Relaxed surfaces of CaMo2O4 (Fd-3m)

Miller indices refer to the conventional cell with roughly a = 9.2 Å. A slab's termination, or an adsorbate's site, needn't be the most stable one. Unless it was free, the lattice is the bulk crystal's, which may come from another functional.

A (310) slab (16 Ca, 32 Mo and 64 O atoms, net moment 4 μB), relaxed in r2SCAN+U:
112
Lattice="9.3424 0 0 0 14.2944 0 0 0 26.6494" pbc="T T F"
O 0.111 2.267 7.765
Mo 2.157 2.118 8.027
O 4.342 2.171 8.027
O 7.501 12.546 7.956
Ca 8.035 0.569 8.178
O 2.077 4.346 8.209
Mo 9.305 4.194 8.476
Ca 4.628 4.32 8.479
O 1.985 11.554 8.508
Mo 9.205 11.808 8.53
O 7.083 4.398 8.557
O 4.785 6.533 8.99
Ca 2.167 6.454 9.133
Mo 2.384 13.53 9.094
O 9.135 6.272 9.183
Mo 6.949 6.446 9.224
O 0.254 13.651 9.25
O 4.468 13.73 9.279
O 6.762 8.479 9.537
Ca 5.931 12.114 9.537
Mo 4.685 1.323 9.722
O 2.578 1.238 9.843
Mo 4.717 8.444 9.841
O 6.82 1.396 9.867
O 2.546 8.574 9.912
O 0.164 10.834 10.341
O 4.51 10.529 10.412
Mo 2.342 10.667 10.387
O 4.893 3.302 10.517
Mo 7.009 3.471 10.468
O 9.129 3.779 10.474
O 2.104 12.756 11.003
O 7.122 5.548 11.068
Ca 8.172 9.211 11.091
Ca 1.134 2.175 11.249
Mo 9.321 12.84 11.213
Mo 9.27 5.764 11.26
O 2.048 5.85 11.343
O 7.173 12.925 11.313
O 4.879 0.909 11.789
O 4.44 8.064 11.836
Mo 7.012 0.701 11.904
Mo 2.291 7.894 11.945
O 9.15 0.517 11.977
O 0.152 7.73 12.096
O 6.825 2.769 12.5
O 2.519 9.963 12.454
Mo 4.66 10.077 12.519
Ca 3.497 13.602 12.516
Mo 4.66 2.876 12.605
Ca 5.778 6.446 12.623
O 6.811 10.028 12.694
O 2.518 2.985 12.777
O 0.17 5.107 13.286
Mo 6.986 12.102 13.299
O 9.126 12.28 13.255
O 4.454 4.873 13.394
Mo 2.315 5.051 13.35
O 4.841 12.046 13.363
O 7.189 14.168 13.873
O 2.139 7.126 13.955
Ca 1.107 10.707 14.026
Mo 9.331 14.277 14.044
O 2.153 0.089 14.149
Ca 8.168 3.552 14.133
Mo 9.331 7.076 14.13
O 7.191 7.191 14.195
O 4.823 9.423 14.553
Mo 2.34 2.158 14.745
O 4.479 2.342 14.673
Mo 6.962 9.259 14.705
O 9.111 9.089 14.813
O 0.208 1.95 14.86
O 2.501 4.228 15.337
O 6.719 11.303 15.306
Ca 5.805 0.684 15.4
Mo 4.65 4.313 15.436
Mo 4.599 11.389 15.39
O 6.775 4.398 15.647
Ca 3.5 7.942 15.558
O 2.451 11.605 15.581
O 0.222 13.852 16.133
O 9.181 6.624 16.238
O 4.458 13.374 16.175
Mo 2.338 13.682 16.182
O 4.835 6.32 16.308
Mo 7.013 6.486 16.263
O 7.217 8.58 16.738
O 2.149 1.462 16.783
O 7.249 1.621 16.806
Mo 0.045 8.71 16.809
Mo 0.014 1.535 16.928
Ca 1.26 5.039 17.112
O 2.091 8.674 17.113
O 9.139 3.423 17.37
O 4.926 3.502 17.4
Mo 2.278 10.707 17.425
Ca 6.838 10.699 17.517
O 4.464 10.881 17.466
Mo 7.055 3.624 17.556
O 0.114 10.62 17.66
Mo 4.534 5.345 18.119
O 6.656 5.599 18.141
O 2.412 12.756 18.093
Ca 9.299 12.834 18.171
Mo 4.634 12.959 18.174
O 6.748 12.808 18.44
Ca 3.364 2.29 18.471
Mo 6.828 0.74 18.622
O 9.014 0.688 18.622
O 2.829 4.607 18.693
O 4.782 0.592 18.884

A (100) slab (16 Ca, 32 Mo and 64 O atoms), relaxed in r2SCAN+U with the first 58 atoms held:
112
Lattice="6.3926 0 0 0 12.7853 0 0 0 33.7048" pbc="T T F"
Ca 0 4.794 12.181
Ca 0 11.187 12.181
O 1.766 1.623 13.158
O 4.627 1.574 13.158
O 1.766 8.015 13.158
O 4.627 7.966 13.158
Mo 3.172 0 13.349
Mo 3.22 3.196 13.349
Mo 3.172 6.393 13.349
Mo 3.22 9.589 13.349
O 1.766 4.77 13.54
O 4.627 4.819 13.54
O 1.766 11.162 13.54
O 4.627 11.212 13.54
Ca 0 1.598 14.517
Ca 0 7.991 14.517
O 3.172 3.364 15.493
O 3.221 6.225 15.493
O 3.172 9.756 15.493
O 3.221 12.618 15.493
Mo 1.598 4.818 15.685
Mo 4.794 4.771 15.685
Mo 1.598 11.211 15.685
Mo 4.794 11.163 15.685
O 0.025 3.364 15.876
O 6.368 6.225 15.876
O 0.025 9.756 15.876
O 6.368 12.618 15.876
Ca 3.196 1.598 16.852
Ca 3.196 7.991 16.852
O 1.431 4.77 17.829
O 4.962 4.819 17.829
O 1.431 11.162 17.829
O 4.962 11.212 17.829
Mo 0.024 0 18.02
Mo 6.369 3.196 18.02
Mo 0.024 6.393 18.02
Mo 6.369 9.589 18.02
O 1.431 1.623 18.212
O 4.962 1.574 18.212
O 1.431 8.015 18.212
O 4.962 7.966 18.212
Ca 3.196 4.794 19.188
Ca 3.196 11.187 19.188
O 6.368 0.168 20.164
O 0.025 3.029 20.164
O 6.368 6.56 20.164
O 0.025 9.421 20.164
Mo 1.598 1.574 20.356
Mo 4.794 1.622 20.356
Mo 1.598 7.967 20.356
Mo 4.794 8.015 20.356
O 3.221 0.168 20.547
O 3.172 3.029 20.547
O 3.221 6.56 20.547
O 3.172 9.421 20.547
Ca 0 4.794 21.524
Ca 0 11.187 21.524
O 1.501 11.184 8.539
O 4.892 11.19 8.539
O 1.288 4.779 8.573
O 5.105 4.81 8.573
Ca 3.197 0.029 8.838
Mo 6.37 3.214 8.772
Mo 0.022 6.375 8.772
Ca 3.196 9.56 8.838
O 1.411 1.492 8.913
O 4.972 1.467 8.908
O 1.42 8.122 8.908
O 4.982 8.097 8.913
Mo 6.386 9.714 8.858
Mo 0.006 12.661 8.858
Ca 3.196 4.795 9.676
O 0.034 3.025 10.819
O 6.359 6.564 10.819
O 6.359 0.206 10.872
O 0.034 9.383 10.872
Mo 1.612 1.593 11.039
Mo 4.778 1.66 11.034
Mo 1.615 7.929 11.034
Mo 4.781 7.996 11.039
O 3.227 0.209 11.163
O 3.162 3.07 11.203
O 3.231 6.519 11.202
O 3.166 9.38 11.163
O 1.879 1.605 22.428
O 1.678 8.019 22.511
O 4.583 7.957 22.534
O 4.763 1.545 22.589
Mo 3.227 0.003 22.681
Mo 3.289 3.149 22.676
Mo 3.1 6.408 22.711
Mo 3.165 9.56 22.734
O 1.771 4.641 22.861
O 4.585 4.834 22.851
O 4.599 11.184 22.908
O 1.754 11.251 22.867
Ca 0.364 1.557 23.908
Ca 6.359 7.962 24.061
O 3.089 3.205 24.815
O 3.042 6.018 24.768
O 3.007 9.881 24.797
O 3.134 12.666 24.821
Mo 1.427 4.671 24.894
Mo 4.709 4.73 24.897
Mo 1.43 11.255 24.908
Mo 4.723 11.117 24.954
O 6.3 5.998 25.101
O 6.153 3.231 25.24
O 6.339 9.893 25.158
O 6.141 12.667 25.247
Ca 4.363 1.551 25.559

A (111) slab (8 Ca, 16 Mo and 32 O atoms), relaxed in r2SCAN+U with the first 22 atoms held:
56
Lattice="6.3926 0 0 0 11.3202 0 0 0 24.9121" pbc="T T F"
O 6.368 2.109 11.22
O 3.172 7.769 11.22
O 1.766 4.859 11.338
O 4.962 10.519 11.338
O 3.221 2.425 11.437
O 4.627 4.831 11.379
O 0.025 8.085 11.437
O 1.431 10.491 11.379
Ca 3.196 0.306 12.126
Ca 0 5.966 12.126
Mo 3.172 4.1 12.786
Mo 6.369 9.76 12.786
Ca 0 2.234 13.445
Ca 3.196 7.894 13.445
O 0.025 0.115 14.135
O 3.221 5.775 14.135
O 1.766 3.342 14.233
O 4.627 3.37 14.192
O 1.431 9.03 14.192
O 4.962 9.002 14.233
O 3.172 0.431 14.351
O 6.368 6.091 14.351
Mo 6.292 2.018 7.55
Mo 3.096 7.678 7.55
Ca 3.214 0.17 8.189
Ca 0.017 5.83 8.189
O 4.969 1.288 8.926
O 0.031 3.746 8.859
O 1.773 6.948 8.926
O 3.227 9.406 8.859
O 1.532 1.263 8.984
O 4.728 6.923 8.984
O 3.175 4.044 9.122
O 6.371 9.704 9.122
Mo 0.045 0.221 10.148
Mo 4.78 3.106 10.124
Mo 3.241 5.881 10.148
Mo 1.584 8.766 10.124
Mo 1.623 3.064 10.15
Mo 4.82 8.724 10.15
Mo 3.218 2.296 15.414
Mo 1.599 5.148 15.439
Mo 4.799 5.122 15.443
Mo 0.022 7.956 15.414
Mo 1.603 10.782 15.443
Mo 4.795 10.808 15.439
O 4.845 1.267 16.277
O 1.649 6.928 16.277
O 1.787 1.292 16.425
O 3.151 4.166 16.424
O 0.142 4.326 16.429
O 4.983 6.952 16.425
O 6.347 9.826 16.424
O 3.339 9.986 16.429
Ca 0.098 2.321 17.222
Ca 3.295 7.981 17.222

A (310) slab (16 Ca, 32 Mo and 64 O atoms), relaxed in r2SCAN+U:
112
Lattice="9.3424 0 0 0 14.2944 0 0 0 26.5613" pbc="T T F"
O 9.234 12.323 7.706
O 1.906 8.298 7.925
Mo 7.207 12.078 7.93
O 5.046 12.118 8.025
Ca 1.348 10.626 8.132
O 7.301 0.028 8.201
O 7.425 7.339 8.431
Mo 0.105 14.247 8.398
Ca 4.778 0.012 8.454
Mo 0.216 7.528 8.482
O 2.316 0.041 8.556
O 4.592 2.253 8.948
Mo 2.421 2.129 9.117
Ca 7.211 2.152 9.101
Mo 6.983 9.277 9.052
O 9.11 9.39 9.132
O 0.238 2 9.198
O 4.892 9.411 9.376
O 2.678 4.14 9.519
Ca 3.443 7.797 9.533
Mo 4.679 11.323 9.731
Mo 4.729 4.202 9.758
O 6.79 11.289 9.794
O 2.542 11.475 9.831
O 6.897 4.266 9.891
Mo 7.083 6.381 10.289
O 9.248 6.57 10.301
O 4.919 6.26 10.411
O 0.262 13.765 10.379
O 4.495 13.313 10.469
Mo 2.386 13.518 10.514
O 7.3 8.452 10.938
O 2.239 1.338 11.004
Ca 1.229 4.915 11.025
Mo 0.075 8.6 11.119
Ca 8.227 12.208 11.218
Mo 0.092 1.429 11.253
O 7.315 1.594 11.296
O 2.216 8.615 11.29
O 4.961 3.738 11.74
Mo 2.341 10.702 11.84
O 4.471 10.966 11.813
Mo 7.107 3.626 11.937
O 9.248 3.423 12.014
O 0.201 10.548 11.951
O 6.881 5.718 12.367
Ca 5.85 9.302 12.394
Mo 4.738 5.735 12.488
O 2.507 12.748 12.529
Ca 3.605 2.163 12.582
O 2.582 5.778 12.623
Mo 4.674 12.939 12.573
O 6.816 12.965 12.749
O 0.245 7.959 13.131
Mo 7.054 0.746 13.275
O 9.199 0.848 13.31
O 4.527 7.728 13.251
Mo 2.382 7.831 13.287
O 4.916 0.618 13.431
O 2.145 9.906 13.812
O 7.253 2.798 13.938
Ca 8.276 6.414 13.979
Mo 0.002 9.932 13.989
O 7.178 10.123 14.032
Mo 0.067 2.842 14.073
O 2.21 2.859 14.194
Ca 1.179 13.569 14.167
O 4.577 5.153 14.547
Mo 2.436 4.951 14.624
O 4.872 12.323 14.61
O 9.142 11.905 14.749
Mo 7.012 12.169 14.722
O 0.29 4.839 14.821
O 2.644 6.982 15.265
Mo 4.763 7.148 15.308
Ca 3.556 10.663 15.343
O 6.887 14.256 15.272
Mo 4.746 14.271 15.442
Ca 5.9 3.662 15.536
O 2.629 0.125 15.624
O 6.91 7.239 15.557
Mo 7.058 9.353 16.047
O 9.166 9.558 16.092
O 0.248 2.317 16.15
O 4.934 9.106 16.183
O 4.577 2.006 16.26
Mo 2.412 2.195 16.272
O 2.225 4.311 16.67
O 7.214 11.396 16.73
Mo 0.058 4.375 16.803
Mo 0.008 11.548 16.83
O 2.119 11.582 16.768
Ca 8.115 0.779 17.028
O 7.349 4.437 17.042
O 0.221 13.46 17.185
Mo 7.092 6.448 17.444
O 4.909 6.576 17.364
O 4.439 13.481 17.429
Ca 2.54 6.424 17.461
Mo 2.311 13.594 17.509
O 9.263 6.324 17.614
O 6.987 8.535 18.006
Mo 4.887 1.049 18.08
O 2.754 1.237 18.131
Ca 0.107 8.564 18.108
Mo 4.776 8.624 18.163
O 2.63 8.549 18.361
Ca 6.019 12.245 18.429
O 0.375 10.753 18.536
O 6.578 0.279 18.637
Mo 2.536 10.793 18.631
O 4.563 10.548 18.855

A (211) slab (12 Ca, 24 Mo and 48 O atoms), relaxed in r2SCAN+U with the first 37 atoms held:
84
Lattice="6.3926 0 0 0 15.8349 0 0 0 27.1933" pbc="T T F"
Mo 0.024 2.756 11.337
O 0.025 6.466 11.282
Ca 0 8.694 11.337
Mo 3.172 10.673 11.337
Ca 0 12.653 11.337
O 0.025 14.88 11.393
O 3.172 6.692 11.591
O 1.431 1.333 12.14
O 4.962 1.373 12.111
Mo 1.598 5.405 12.294
Mo 4.794 5.444 12.266
O 1.766 9.476 12.449
O 4.627 9.516 12.42
O 6.368 4.156 12.97
Mo 6.369 0.175 13.223
Ca 3.196 2.155 13.223
Mo 3.22 8.093 13.223
O 3.221 11.803 13.167
Ca 3.196 14.031 13.223
O 3.221 4.382 13.279
O 6.368 12.029 13.476
O 1.766 6.709 13.997
O 4.627 6.669 14.026
Mo 4.794 10.742 14.18
Mo 1.598 10.78 14.152
O 4.962 14.813 14.335
O 1.431 14.853 14.306
O 3.172 9.493 14.855
O 0.025 1.305 15.053
Ca 0 3.533 15.109
Mo 3.172 5.512 15.109
Ca 0 7.491 15.109
Mo 0.024 13.429 15.109
O 0.025 9.719 15.165
O 3.172 1.531 15.362
O 1.431 12.006 15.912
O 4.962 12.046 15.883
O 0.031 11.609 7.633
Ca 0.006 13.796 7.689
O 3.186 11.823 7.938
Mo 1.558 10.639 8.596
Mo 4.869 10.664 8.579
O 4.768 14.485 8.835
O 1.619 14.572 8.961
O 0.003 9.366 9.231
Ca 3.2 3.272 9.517
Mo 6.344 5.43 9.513
Ca 3.129 7.391 9.521
O 3.231 9.501 9.541
Mo 3.222 13.265 9.472
O 3.07 1.184 9.728
O 0.008 1.361 9.769
Mo 1.585 0.076 10.349
O 1.749 11.815 10.258
O 4.625 11.781 10.271
Mo 4.795 0.063 10.381
O 1.484 4.199 10.521
O 4.918 4.147 10.58
O 3.166 14.682 11.128
Mo 1.572 0.203 16.058
Mo 4.816 0.256 16.056
O 4.62 4.365 16.225
O 1.722 4.397 16.254
O 6.364 14.821 16.698
Mo 6.369 10.758 16.921
Ca 3.197 12.844 16.906
Mo 3.212 2.906 16.985
O 3.27 6.48 16.962
O 3.207 15.017 17.012
O 0.084 6.648 17.162
O 4.66 1.606 17.746
O 1.741 1.564 17.765
Ca 3.21 8.502 17.9
Mo 1.728 5.457 18.005
Mo 4.887 5.464 17.972
O 1.265 9.599 18.038
O 5.13 9.599 18.084
O 3.215 4.336 18.64
Mo 0.031 8.132 18.567
O 6.384 4.403 18.661
Mo 2.96 0.364 18.911
Ca 6.363 2.194 18.947
O 1.606 7.079 19.108
O 4.81 7.085 19.059
